Relaxed structures from a DFT study of interstitial H at the Si core of the basal 30° Shockley partial in SiC (P63mc)

They can include metastable forms and reference structures, such as a clean host or a free molecule. Learned potentials proposed many of the starting structures, and made any amorphous part.

The defect in the dipole's cell (C448HSi448, charge -1), relaxed in r2SCAN:
897
Lattice="19.1785 -20.1684 -0.681 18.2296 20.1684 0.7312 0 0 12.3107" pbc="T T T"
Si 11.869 0.263 0.045
Si 20.817 -2.199 0.127
C 15.394 -0.331 0.084
Si 27.592 0.558 0.063
C 17.27 -17.958 0.195
Si 20.834 -17.334 0.198
C 20.896 -5.355 0.239
Si 19.106 -4.73 0.227
C 19.05 -2.835 0.155
C 24.432 -2.8 0.18
Si 15.492 -2.22 0.191
Si 26.212 -2.128 0.191
C 15.553 -15.436 0.288
C 20.888 -15.443 0.251
Si 19.112 -14.811 0.262
C 19.141 -12.915 0.292
C 24.502 -12.928 0.314
Si 15.584 -12.291 0.326
Si 20.925 -12.291 0.292
C 15.593 -10.405 0.325
C 20.932 -10.4 0.302
Si 17.369 -9.774 0.302
Si 22.714 -9.763 0.323
C 17.362 -7.881 0.283
C 22.706 -7.863 0.316
Si 15.583 -7.262 0.298
Si 20.919 -7.244 0.282
C 15.563 -5.377 0.27
Si 13.783 -4.758 0.311
Si 24.475 -4.693 0.276
C 13.742 -2.864 0.274
Si 10.25 -2.32 0.337
C 13.806 -12.905 0.365
C 10.257 -10.39 0.426
C 26.288 -10.405 0.384
Si 12.037 -9.777 0.375
C 12.034 -7.893 0.356
Si 10.253 -7.287 0.417
Si 26.285 -7.21 0.392
C 10.25 -5.414 0.421
C 26.281 -5.302 0.357
Si 28.071 -9.768 0.451
C 28.067 -7.858 0.478
Si 8.48 -4.786 0.495
Si 29.894 -4.696 0.548
C 8.487 -2.907 0.535
C 31.674 -5.353 0.6
C 29.94 -2.804 0.612
Si 8.667 0.247 0.592
C 3.221 -2.846 0.667
Si 4.998 -2.223 0.651
Si 31.75 -2.189 0.698
C 5.074 -0.328 0.749
C 31.875 -0.297 0.848
Si 3.325 0.311 0.779
Si 35.421 0.319 0.841
Si 30.121 0.339 0.93
C 3.426 2.201 0.875
Si 7.05 2.786 0.938
C 8.848 2.114 0.989
C 30.196 2.24 1.031
Si 33.735 2.842 0.966
C 7.09 4.684 0.996
Si 5.303 5.337 0.965
Si 7.112 7.86 1.041
Si 28.467 2.966 1.135
Si 10.699 5.296 1.122
Si 32.015 5.37 1.072
C 10.69 7.21 1.124
C 28.492 4.831 1.159
Si 26.711 5.417 1.237
C 26.708 7.298 1.229
Si 12.473 7.852 1.206
Si 28.488 7.902 1.17
C 12.465 9.751 1.216
Si 24.927 10.397 1.226
C 24.929 12.28 1.222
C 24.99 2.249 1.303
C 12.498 4.682 1.258
C 23.18 4.752 1.317
Si 16.079 5.348 1.326
Si 21.406 5.37 1.338
C 16.053 7.244 1.283
C 21.383 7.263 1.307
Si 17.829 7.874 1.303
Si 23.155 7.895 1.282
C 17.819 9.763 1.292
C 23.15 9.776 1.264
Si 14.249 10.388 1.262
Si 19.598 10.397 1.291
C 14.254 12.288 1.283
C 19.604 12.291 1.299
Si 12.472 12.923 1.25
Si 17.828 12.913 1.309
Si 23.159 12.906 1.269
C 17.854 14.803 1.341
C 23.175 14.79 1.301
Si 16.081 15.437 1.341
Si 21.411 15.429 1.338
Si 25.056 0.342 1.404
C 14.341 2.188 1.42
C 19.705 2.214 1.423
Si 12.525 2.785 1.353
Si 17.92 2.835 1.423
Si 23.224 2.861 1.363
C 17.865 4.724 1.356
C 16.135 17.332 1.404
Si 17.922 17.963 1.42
C 23.318 -0.298 1.503
Si 19.806 0.318 1.527
C 18.005 19.858 1.498
C 18.056 -0.323 1.57
Si 14.453 0.297 1.598
C 19.931 -17.96 1.723
Si 18.165 -17.331 1.742
C 16.393 -2.848 1.73
C 21.725 -2.825 1.689
Si 18.15 -2.211 1.683
Si 23.497 -2.178 1.681
C 12.663 -0.353 1.693
C 18.216 -15.441 1.796
Si 16.444 -14.808 1.826
Si 21.792 -14.816 1.799
C 21.819 -12.917 1.829
Si 18.251 -12.292 1.835
C 18.26 -10.403 1.84
Si 20.039 -9.769 1.838
C 14.695 -7.882 1.846
C 20.031 -7.873 1.823
Si 18.248 -7.254 1.815
C 18.225 -5.366 1.778
C 23.58 -5.338 1.816
Si 16.442 -4.741 1.791
Si 21.782 -4.718 1.772
C 27.207 -2.728 1.81
Si 12.829 -2.236 1.806
C 16.471 -12.914 1.856
Si 12.924 -12.277 1.914
Si 23.606 -12.294 1.851
C 12.929 -10.398 1.906
C 23.61 -10.398 1.868
Si 14.703 -9.773 1.867
Si 25.394 -9.759 1.914
C 25.388 -7.849 1.92
Si 12.914 -7.268 1.883
Si 23.598 -7.23 1.859
C 12.895 -5.381 1.866
Si 11.114 -4.76 1.943
Si 27.191 -4.652 1.902
Si 9.365 -9.777 1.974
C 9.363 -7.899 1.961
Si 7.59 -7.278 2.021
Si 28.966 -7.223 2.035
C 7.598 -5.402 2.045
C 11.067 -2.833 1.95
C 28.976 -5.322 2.054
Si 5.839 -4.752 2.105
Si 7.665 -2.26 2.117
Si 32.582 -4.723 2.163
C 5.877 -2.857 2.164
C 32.636 -2.828 2.232
Si 2.348 -2.21 2.217
Si 29.051 -2.154 2.157
C 7.827 -0.368 2.195
Si 34.432 -2.202 2.27
C 2.421 -0.315 2.295
Si 0.667 0.317 2.318
Si 6.026 0.286 2.278
C 34.526 -0.307 2.369
Si 32.763 0.327 2.407
C 6.126 2.174 2.445
Si 4.344 2.819 2.431
C 29.275 -0.303 2.479
Si 27.616 0.557 2.53
C 32.843 2.218 2.5
C 4.395 4.712 2.488
Si 9.781 2.726 2.619
Si 31.082 2.853 2.571
C 9.791 4.644 2.625
C 31.124 4.748 2.617
Si 8.001 5.309 2.559
C 8.008 7.22 2.585
C 27.607 2.412 2.686
Si 29.369 5.419 2.691
C 29.378 7.299 2.701
Si 9.793 7.849 2.653
C 9.788 9.753 2.68
Si 11.57 10.392 2.746
Si 25.848 2.919 2.811
C 25.821 4.797 2.793
Si 13.396 5.328 2.799
Si 24.054 5.397 2.84
C 13.376 7.229 2.76
C 18.721 7.253 2.848
C 24.041 7.284 2.818
Si 15.155 7.864 2.81
Si 20.495 7.882 2.844
Si 25.818 7.901 2.774
C 15.145 9.757 2.807
C 20.487 9.769 2.829
C 25.815 9.777 2.757
Si 16.927 10.392 2.829
Si 22.263 10.4 2.808
C 11.57 12.297 2.774
C 16.933 12.289 2.843
C 22.268 12.289 2.81
Si 15.153 12.914 2.832
Si 20.496 12.913 2.839
C 25.962 -0.281 2.918
C 11.607 2.134 2.895
C 22.356 2.228 2.924
Si 15.241 2.822 2.948
Si 20.58 2.845 2.948
C 15.191 4.712 2.866
C 20.527 4.735 2.89
Si 18.747 5.358 2.887
C 15.18 14.805 2.865
C 20.518 14.8 2.871
Si 18.75 15.434 2.889
C 18.797 17.328 2.948
Si 22.442 0.332 3.033
C 17.038 2.204 2.972
C 15.403 -0.336 3.129
C 20.693 -0.313 3.085
Si 17.15 0.309 3.085
C 19.048 -2.836 3.236
Si 20.814 -2.2 3.209
C 17.27 -17.958 3.272
Si 20.835 -17.335 3.273
C 20.888 -15.444 3.328
Si 19.112 -14.811 3.339
C 15.563 -5.377 3.345
C 20.895 -5.356 3.319
Si 19.105 -4.73 3.306
C 13.743 -2.868 3.331
C 24.436 -2.798 3.256
Si 15.492 -2.224 3.256
Si 26.221 -2.115 3.259
Si 11.793 0.253 3.294
C 15.553 -15.436 3.365
C 13.806 -12.905 3.442
C 19.141 -12.915 3.369
C 24.5 -12.925 3.392
Si 15.584 -12.291 3.402
Si 20.925 -12.291 3.369
C 15.593 -10.405 3.4
C 20.932 -10.4 3.38
Si 17.369 -9.774 3.379
Si 22.714 -9.764 3.401
C 12.034 -7.893 3.433
C 17.363 -7.881 3.36
C 22.705 -7.864 3.394
Si 15.584 -7.263 3.375
Si 20.919 -7.245 3.361
C 26.282 -5.301 3.434
Si 13.784 -4.76 3.383
Si 24.476 -4.692 3.353
C 10.257 -10.389 3.504
C 26.288 -10.405 3.462
Si 12.037 -9.777 3.451
Si 28.071 -9.768 3.529
Si 10.253 -7.289 3.485
Si 26.286 -7.209 3.469
C 10.248 -5.417 3.491
C 28.067 -7.858 3.555
Si 8.477 -4.792 3.584
Si 29.896 -4.701 3.63
C 8.475 -2.918 3.646
Si 10.229 -2.318 3.597
C 31.676 -5.355 3.678
C 3.221 -2.845 3.739
C 29.945 -2.813 3.701
Si 5 -2.223 3.72
Si 31.752 -2.187 3.78
C 5.083 -0.328 3.793
Si 3.329 0.311 3.836
Si 8.594 0.261 3.841
C 31.88 -0.296 3.939
Si 35.423 0.319 3.92
C 3.428 2.201 3.949
Si 30.114 0.334 4.029
Si 7.036 2.802 4.023
Si 33.735 2.842 4.042
Si 5.299 5.343 4.043
C 8.812 2.137 4.085
C 30.196 2.233 4.114
C 7.082 4.694 4.076
Si 32.015 5.369 4.149
Si 7.111 7.86 4.118
C 10.218 -0.508 4.159
H 27.607 0.564 4.245
Si 28.463 2.938 4.223
C 28.491 4.817 4.241
Si 10.7 5.296 4.196
C 10.691 7.21 4.2
Si 28.488 7.904 4.249
C 12.503 4.686 4.329
Si 26.713 5.413 4.314
C 26.709 7.296 4.307
Si 12.474 7.851 4.283
C 12.466 9.751 4.294
C 23.15 9.776 4.342
Si 14.25 10.388 4.34
Si 24.928 10.398 4.303
C 24.93 12.281 4.299
Si 12.473 12.922 4.328
Si 23.159 12.907 4.345
C 25.005 2.253 4.38
Si 12.538 2.795 4.424
Si 23.233 2.859 4.44
C 17.864 4.723 4.434
C 23.183 4.751 4.395
Si 16.077 5.346 4.404
Si 21.408 5.369 4.416
C 16.052 7.243 4.361
C 21.384 7.263 4.385
Si 17.829 7.873 4.381
Si 23.155 7.895 4.359
C 17.819 9.763 4.37
Si 19.598 10.397 4.369
C 14.255 12.288 4.361
C 19.605 12.29 4.377
Si 17.828 12.913 4.387
C 17.854 14.803 4.419
C 23.175 14.791 4.374
Si 16.082 15.437 4.419
Si 21.411 15.43 4.413
Si 25.105 0.351 4.47
C 14.357 2.189 4.492
C 19.703 2.214 4.502
Si 17.917 2.833 4.502
C 16.135 17.331 4.481
Si 17.923 17.962 4.498
C 23.347 -0.292 4.577
Si 19.797 0.318 4.609
C 18.006 19.857 4.577
C 12.847 -0.368 4.749
C 18.04 -0.322 4.652
Si 14.538 0.296 4.66
C 19.934 -17.962 4.8
Si 18.166 -17.332 4.82
Si 21.785 -4.717 4.849
C 16.382 -2.844 4.809
C 21.73 -2.823 4.766
Si 18.144 -2.21 4.762
Si 23.505 -2.174 4.756
C 18.216 -15.442 4.873
Si 16.444 -14.809 4.904
Si 21.789 -14.812 4.877
C 16.471 -12.914 4.933
C 21.818 -12.915 4.907
Si 18.251 -12.292 4.913
Si 23.606 -12.294 4.929
C 18.26 -10.403 4.917
C 23.61 -10.398 4.947
Si 14.707 -9.779 4.944
Si 20.038 -9.769 4.916
C 14.706 -7.895 4.924
C 20.03 -7.873 4.901
Si 18.247 -7.254 4.893
Si 23.598 -7.23 4.936
C 12.928 -5.42 4.944
C 18.222 -5.365 4.857
C 23.581 -5.339 4.893
Si 16.437 -4.739 4.87
C 27.206 -2.724 4.887
Si 12.874 -2.263 4.88
Si 12.924 -12.277 4.991
C 12.93 -10.397 4.984
Si 25.394 -9.759 4.991
C 9.365 -7.891 5.04
C 25.389 -7.849 4.997
Si 12.931 -7.288 4.96
Si 11.155 -4.839 5.017
Si 27.192 -4.65 4.979
C 11.168 -3.009 5.019
Si 9.366 -9.773 5.052
Si 7.589 -7.28 5.101
Si 28.965 -7.225 5.114
C 7.59 -5.406 5.125
C 28.975 -5.325 5.133
Si 5.829 -4.758 5.184
Si 32.584 -4.725 5.241
C 5.844 -2.871 5.243
Si 7.602 -2.252 5.199
Si 29.048 -2.149 5.239
C 32.642 -2.831 5.31
Si 2.355 -2.21 5.295
Si 34.435 -2.202 5.348
C 7.615 -0.359 5.295
C 2.44 -0.315 5.371
C 34.535 -0.308 5.447
Si 0.675 0.316 5.396
Si 5.929 0.302 5.369
Si 32.778 0.326 5.482
C 6.101 2.187 5.525
Si 4.333 2.831 5.511
C 29.268 -0.3 5.579
C 32.848 2.218 5.577
Si 31.088 2.854 5.646
C 4.388 4.72 5.566
Si 8.003 5.31 5.636
Si 9.8 2.739 5.687
C 9.797 4.651 5.702
C 31.127 4.748 5.693
C 8.008 7.221 5.663
Si 9.793 7.848 5.731
C 27.607 2.414 5.791
Si 29.371 5.42 5.764
C 13.374 7.227 5.839
C 29.379 7.299 5.778
C 9.788 9.753 5.758
C 25.817 9.779 5.835
Si 11.57 10.391 5.824
C 10.245 -0.517 5.899
Si 27.622 0.557 5.934
Si 25.85 2.921 5.893
C 15.19 4.711 5.947
C 25.822 4.799 5.872
Si 13.394 5.324 5.88
Si 24.055 5.397 5.918
C 18.722 7.253 5.926
C 24.042 7.284 5.895
Si 15.155 7.863 5.888
Si 20.496 7.881 5.922
Si 25.819 7.901 5.852
C 15.145 9.756 5.884
C 20.487 9.769 5.906
Si 16.926 10.392 5.906
Si 22.264 10.401 5.886
C 11.571 12.297 5.852
C 16.933 12.288 5.921
C 22.269 12.291 5.888
Si 15.154 12.913 5.91
Si 20.497 12.913 5.917
C 15.182 14.804 5.942
C 20.519 14.801 5.948
C 25.952 -0.287 6.02
C 11.638 2.153 5.955
C 22.361 2.228 6
Si 15.237 2.821 6.028
Si 20.583 2.844 6.024
C 20.529 4.734 5.967
Si 18.749 5.358 5.965
Si 18.751 15.435 5.967
C 18.8 17.33 6.026
Si 22.459 0.332 6.106
C 17.035 2.205 6.054
C 15.395 -0.331 6.24
C 20.704 -0.312 6.16
Si 11.869 0.264 6.201
Si 17.146 0.31 6.183
C 19.051 -2.835 6.311
C 24.434 -2.801 6.333
Si 15.492 -2.22 6.347
Si 20.819 -2.199 6.285
Si 26.215 -2.124 6.338
C 17.271 -17.959 6.351
Si 20.834 -17.334 6.353
C 15.553 -15.436 6.444
C 20.887 -15.443 6.406
Si 19.112 -14.811 6.417
C 19.141 -12.915 6.447
Si 20.925 -12.291 6.447
C 17.362 -7.881 6.439
Si 20.919 -7.244 6.438
C 15.563 -5.377 6.426
C 20.897 -5.355 6.396
Si 19.106 -4.729 6.383
Si 24.476 -4.693 6.43
C 13.742 -2.864 6.43
C 13.806 -12.905 6.52
C 24.502 -12.928 6.47
Si 15.584 -12.291 6.481
C 15.593 -10.405 6.48
C 20.932 -10.4 6.458
C 26.288 -10.405 6.54
Si 12.037 -9.777 6.531
Si 17.369 -9.774 6.457
Si 22.714 -9.763 6.479
C 12.034 -7.893 6.511
C 22.706 -7.863 6.472
Si 15.583 -7.262 6.453
Si 26.286 -7.208 6.546
C 26.282 -5.299 6.511
Si 13.783 -4.757 6.466
Si 10.25 -2.32 6.492
C 10.258 -10.391 6.582
Si 28.071 -9.768 6.607
C 28.067 -7.858 6.634
Si 10.253 -7.288 6.572
C 10.25 -5.414 6.576
Si 8.48 -4.787 6.651
Si 29.898 -4.704 6.706
C 8.487 -2.907 6.69
Si 8.667 0.247 6.747
C 31.678 -5.357 6.756
C 3.221 -2.846 6.823
C 29.951 -2.819 6.775
Si 4.998 -2.223 6.806
Si 31.759 -2.192 6.856
C 5.074 -0.329 6.904
Si 3.325 0.311 6.934
C 31.906 -0.301 7.013
Si 35.423 0.318 6.999
C 3.425 2.201 7.03
Si 30.159 0.329 7.095
C 8.848 2.113 7.144
Si 7.05 2.786 7.094
Si 33.736 2.841 7.121
Si 5.303 5.337 7.12
C 30.209 2.236 7.191
C 7.09 4.684 7.152
Si 32.015 5.369 7.227
Si 7.112 7.86 7.196
Si 28.482 2.966 7.305
C 28.497 4.831 7.322
Si 10.698 5.296 7.277
C 10.69 7.21 7.279
Si 28.489 7.901 7.327
C 12.498 4.682 7.413
Si 26.714 5.415 7.392
C 16.053 7.244 7.438
C 26.709 7.297 7.385
Si 12.473 7.852 7.361
Si 23.156 7.893 7.437
C 12.466 9.751 7.372
C 17.819 9.763 7.447
C 23.15 9.775 7.42
Si 14.25 10.388 7.417
Si 19.598 10.397 7.447
Si 24.928 10.397 7.382
C 14.255 12.287 7.439
C 24.929 12.279 7.378
Si 12.474 12.921 7.406
Si 23.159 12.906 7.425
C 25.003 2.252 7.462
Si 12.525 2.784 7.508
Si 23.231 2.86 7.519
C 17.866 4.724 7.511
C 23.183 4.751 7.473
Si 16.079 5.347 7.481
Si 21.408 5.369 7.494
C 21.385 7.263 7.463
Si 17.829 7.874 7.458
C 19.605 12.29 7.455
Si 17.829 12.913 7.464
C 17.854 14.803 7.496
C 23.175 14.79 7.456
Si 16.082 15.437 7.497
Si 21.41 15.429 7.493
Si 25.095 0.35 7.57
C 14.34 2.188 7.575
C 19.706 2.214 7.578
Si 17.92 2.835 7.578
C 16.135 17.331 7.561
Si 17.923 17.962 7.576
C 18.058 -0.323 7.726
C 23.349 -0.296 7.668
Si 19.809 0.319 7.685
C 18.007 19.857 7.655
C 21.732 -2.822 7.845
Si 18.151 -2.211 7.839
Si 23.507 -2.178 7.837
C 12.662 -0.353 7.848
Si 14.452 0.297 7.753
C 19.932 -17.961 7.878
Si 18.165 -17.331 7.898
C 18.226 -5.366 7.934
Si 16.442 -4.74 7.946
Si 21.785 -4.716 7.928
C 16.394 -2.847 7.886
C 18.216 -15.441 7.951
Si 16.445 -14.809 7.982
Si 21.792 -14.816 7.954
C 16.472 -12.915 8.011
C 21.819 -12.917 7.984
Si 18.251 -12.292 7.991
Si 23.606 -12.294 8.006
C 18.26 -10.403 7.995
C 23.61 -10.398 8.024
Si 14.703 -9.774 8.022
Si 20.039 -9.769 7.993
C 14.695 -7.882 8.002
C 20.031 -7.873 7.979
Si 12.914 -7.268 8.038
Si 18.248 -7.254 7.971
Si 23.599 -7.229 8.015
C 12.895 -5.381 8.021
C 23.583 -5.335 7.972
C 27.211 -2.723 7.965
Si 12.829 -2.236 7.962
Si 12.924 -12.278 8.07
C 12.929 -10.398 8.062
Si 9.365 -9.777 8.129
Si 25.394 -9.759 8.069
C 9.363 -7.899 8.117
C 25.388 -7.849 8.075
Si 11.114 -4.76 8.098
Si 27.193 -4.65 8.057
C 11.067 -2.833 8.105
Si 7.59 -7.278 8.177
Si 28.965 -7.224 8.192
C 7.598 -5.402 8.2
C 28.976 -5.324 8.211
Si 5.839 -4.752 8.26
Si 32.583 -4.724 8.32
C 5.877 -2.857 8.319
Si 7.665 -2.26 8.272
Si 29.054 -2.156 8.305
C 32.638 -2.83 8.393
Si 2.348 -2.21 8.373
Si 34.433 -2.202 8.429
C 7.827 -0.368 8.35
Si 6.025 0.286 8.433
Si 27.639 0.551 8.415
C 2.421 -0.315 8.451
C 34.531 -0.308 8.531
Si 0.668 0.317 8.475
C 29.274 -0.298 8.625
Si 32.77 0.326 8.571
C 6.126 2.174 8.6
Si 4.343 2.819 8.586
C 4.395 4.712 8.644
C 32.849 2.218 8.659
Si 31.091 2.855 8.728
Si 8.001 5.309 8.715
C 8.008 7.22 8.74
Si 9.781 2.726 8.775
C 9.791 4.644 8.781
C 31.127 4.748 8.774
Si 9.793 7.849 8.808
C 9.788 9.753 8.835
C 27.622 2.365 8.859
C 25.829 4.79 8.949
Si 29.37 5.416 8.851
C 13.376 7.229 8.915
C 29.378 7.297 8.859
Si 25.82 7.899 8.93
C 25.816 9.776 8.913
Si 11.57 10.391 8.902
C 11.57 12.297 8.929
Si 25.86 2.911 8.973
C 15.191 4.712 9.021
C 20.528 4.734 9.045
Si 13.396 5.328 8.954
Si 18.748 5.358 9.043
Si 24.058 5.392 8.996
C 18.722 7.253 9.004
C 24.044 7.28 8.973
Si 15.155 7.864 8.965
Si 20.495 7.881 8.999
C 15.145 9.756 8.962
C 20.487 9.769 8.984
Si 16.927 10.392 8.984
Si 22.263 10.4 8.963
C 16.933 12.289 8.998
C 22.268 12.289 8.966
Si 15.154 12.914 8.987
Si 20.496 12.913 8.994
C 15.181 14.804 9.021
C 20.518 14.8 9.026
Si 18.75 15.434 9.045
C 26.06 -0.246 9.122
C 11.607 2.134 9.05
C 17.037 2.204 9.127
C 22.357 2.229 9.077
Si 15.24 2.822 9.103
Si 20.581 2.844 9.102
C 18.797 17.328 9.104
C 20.702 -0.311 9.241
Si 17.149 0.309 9.24
Si 22.455 0.333 9.19
C 15.403 -0.336 9.284
C 17.272 -17.958 9.429
Si 20.836 -17.334 9.429
C 19.051 -2.834 9.391
C 24.45 -2.787 9.411
Si 15.492 -2.224 9.412
Si 20.818 -2.198 9.364
Si 26.241 -2.107 9.426
Si 11.792 0.253 9.449
C 15.554 -15.436 9.521
C 20.888 -15.444 9.483
Si 19.113 -14.811 9.494
C 19.141 -12.915 9.525
C 24.5 -12.925 9.547
Si 20.925 -12.291 9.525
C 20.933 -10.4 9.535
Si 17.369 -9.774 9.534
C 17.362 -7.881 9.515
C 22.706 -7.864 9.55
Si 15.583 -7.263 9.531
Si 20.919 -7.244 9.516
C 15.563 -5.377 9.5
C 20.897 -5.354 9.474
Si 13.784 -4.76 9.538
Si 19.106 -4.729 9.461
Si 24.482 -4.686 9.508
C 13.743 -2.868 9.487
C 13.808 -12.905 9.598
Si 15.585 -12.291 9.557
C 15.593 -10.405 9.555
C 26.288 -10.405 9.617
Si 12.037 -9.777 9.607
Si 22.714 -9.763 9.556
C 12.034 -7.893 9.588
Si 10.253 -7.289 9.64
Si 26.286 -7.209 9.624
C 10.248 -5.417 9.647
C 26.284 -5.301 9.588
C 10.257 -10.389 9.66
Si 28.071 -9.768 9.684
C 28.067 -7.858 9.711
Si 8.477 -4.792 9.739
C 31.674 -5.354 9.834
Si 29.893 -4.698 9.785
C 8.475 -2.918 9.801
Si 10.229 -2.318 9.752
C 3.221 -2.846 9.894
C 29.938 -2.806 9.857
Si 5 -2.223 9.876
Si 31.747 -2.186 9.937
C 5.084 -0.328 9.948
Si 3.329 0.311 9.991
Si 8.594 0.261 9.996
C 31.858 -0.294 10.097
Si 35.425 0.319 10.079
C 3.428 2.201 10.105
Si 30.085 0.347 10.175
C 8.812 2.137 10.241
Si 7.036 2.802 10.179
Si 33.738 2.843 10.2
C 7.082 4.694 10.231
Si 5.299 5.342 10.199
C 10.218 -0.508 10.314
C 30.204 2.237 10.271
Si 32.017 5.37 10.305
Si 7.111 7.86 10.274
Si 28.467 2.915 10.384
C 28.488 4.8 10.399
Si 10.7 5.296 10.352
C 10.691 7.21 10.356
Si 12.474 7.851 10.438
Si 28.488 7.904 10.405
C 12.466 9.751 10.45
C 24.999 2.26 10.535
C 12.503 4.687 10.484
C 23.182 4.752 10.55
Si 26.714 5.409 10.471
C 16.052 7.243 10.516
C 21.384 7.263 10.54
C 26.71 7.294 10.462
Si 17.829 7.873 10.536
Si 23.156 7.893 10.514
C 17.819 9.763 10.525
C 23.15 9.775 10.497
Si 14.249 10.388 10.495
Si 19.598 10.397 10.524
Si 24.928 10.397 10.458
C 14.254 12.288 10.516
C 19.604 12.29 10.533
C 24.93 12.281 10.454
Si 12.472 12.922 10.483
Si 17.828 12.913 10.542
Si 23.16 12.907 10.5
C 23.175 14.791 10.529
Si 25.132 0.367 10.635
C 14.357 2.19 10.648
Si 12.538 2.795 10.579
Si 23.229 2.861 10.594
C 17.864 4.723 10.589
Si 16.077 5.346 10.559
Si 21.407 5.37 10.571
C 17.855 14.802 10.575
Si 16.082 15.437 10.575
Si 21.411 15.43 10.568
C 16.136 17.331 10.639
C 23.367 -0.287 10.731
C 19.702 2.214 10.656
Si 17.916 2.833 10.656
Si 17.923 17.962 10.654
C 18.007 19.857 10.735
C 18.038 -0.321 10.805
Si 14.537 0.296 10.815
Si 19.796 0.318 10.761
C 21.735 -2.82 10.921
Si 18.144 -2.21 10.916
Si 23.511 -2.17 10.91
C 12.847 -0.368 10.904
C 19.935 -17.961 10.956
Si 18.167 -17.332 10.976
C 18.217 -15.441 11.029
Si 21.789 -14.812 11.032
Si 18.247 -7.254 11.048
C 18.222 -5.365 11.011
C 23.584 -5.335 11.046
Si 16.437 -4.739 11.025
Si 21.786 -4.715 11.004
C 16.382 -2.844 10.964
C 27.199 -2.732 11.048
Si 12.874 -2.263 11.035
Si 16.445 -14.808 11.06
C 16.471 -12.913 11.089
C 21.818 -12.915 11.062
Si 12.924 -12.277 11.146
Si 18.251 -12.292 11.068
Si 23.606 -12.294 11.085
C 12.929 -10.397 11.139
C 18.26 -10.403 11.073
C 23.61 -10.398 11.102
Si 14.707 -9.779 11.1
Si 20.038 -9.769 11.071
Si 25.394 -9.759 11.146
C 14.706 -7.895 11.079
C 20.03 -7.873 11.056
Si 12.931 -7.288 11.116
Si 23.599 -7.229 11.091
C 12.928 -5.42 11.099
Si 27.189 -4.653 11.136
Si 9.366 -9.773 11.207
C 9.365 -7.891 11.195
C 25.389 -7.849 11.152
Si 11.155 -4.839 11.172
C 11.168 -3.01 11.175
Si 7.589 -7.28 11.256
Si 28.965 -7.224 11.269
C 7.59 -5.406 11.28
C 28.974 -5.324 11.288
Si 5.829 -4.758 11.339
Si 32.582 -4.723 11.396
C 5.844 -2.871 11.399
Si 7.602 -2.253 11.354
Si 29.022 -2.14 11.386
C 32.638 -2.829 11.466
Si 2.355 -2.21 11.451
Si 34.432 -2.202 11.504
C 7.615 -0.359 11.451
C 2.441 -0.315 11.527
Si 5.929 0.302 11.524
C 34.527 -0.307 11.602
Si 0.676 0.316 11.552
Si 32.766 0.328 11.636
C 29.158 -0.264 11.689
C 6.101 2.187 11.681
C 32.847 2.219 11.734
Si 4.333 2.831 11.666
C 4.388 4.719 11.722
Si 9.8 2.739 11.842
Si 31.089 2.857 11.802
C 31.127 4.749 11.849
Si 8.003 5.31 11.792
C 8.008 7.221 11.818
C 27.587 2.37 11.929
C 9.797 4.651 11.857
Si 29.37 5.418 11.918
C 29.379 7.298 11.931
Si 9.793 7.848 11.886
C 9.788 9.753 11.913
Si 25.839 2.922 12.047
C 25.821 4.797 12.029
Si 13.394 5.324 12.035
C 13.374 7.227 11.994
Si 15.154 7.863 12.043
Si 25.819 7.901 12.007
C 15.144 9.756 12.04
C 25.816 9.779 11.989
Si 11.57 10.392 11.979
Si 22.264 10.401 12.041
C 11.57 12.297 12.007
C 22.269 12.291 12.043
C 10.245 -0.516 12.054
C 11.638 2.153 12.11
C 15.19 4.711 12.102
C 20.527 4.735 12.122
Si 18.748 5.358 12.119
Si 24.053 5.397 12.074
C 18.721 7.253 12.081
C 24.042 7.284 12.051
Si 20.495 7.882 12.077
C 20.487 9.769 12.061
Si 16.926 10.392 12.062
C 16.933 12.288 12.076
Si 15.153 12.914 12.065
Si 20.497 12.913 12.072
C 15.18 14.804 12.098
C 20.52 14.801 12.104
Si 18.751 15.435 12.123
C 25.951 -0.283 12.186
C 17.035 2.205 12.209
C 22.356 2.229 12.153
Si 15.237 2.821 12.184
Si 20.58 2.845 12.178
C 18.801 17.329 12.182
C 20.699 -0.313 12.309
Si 17.146 0.31 12.337
Si 22.451 0.333 12.254
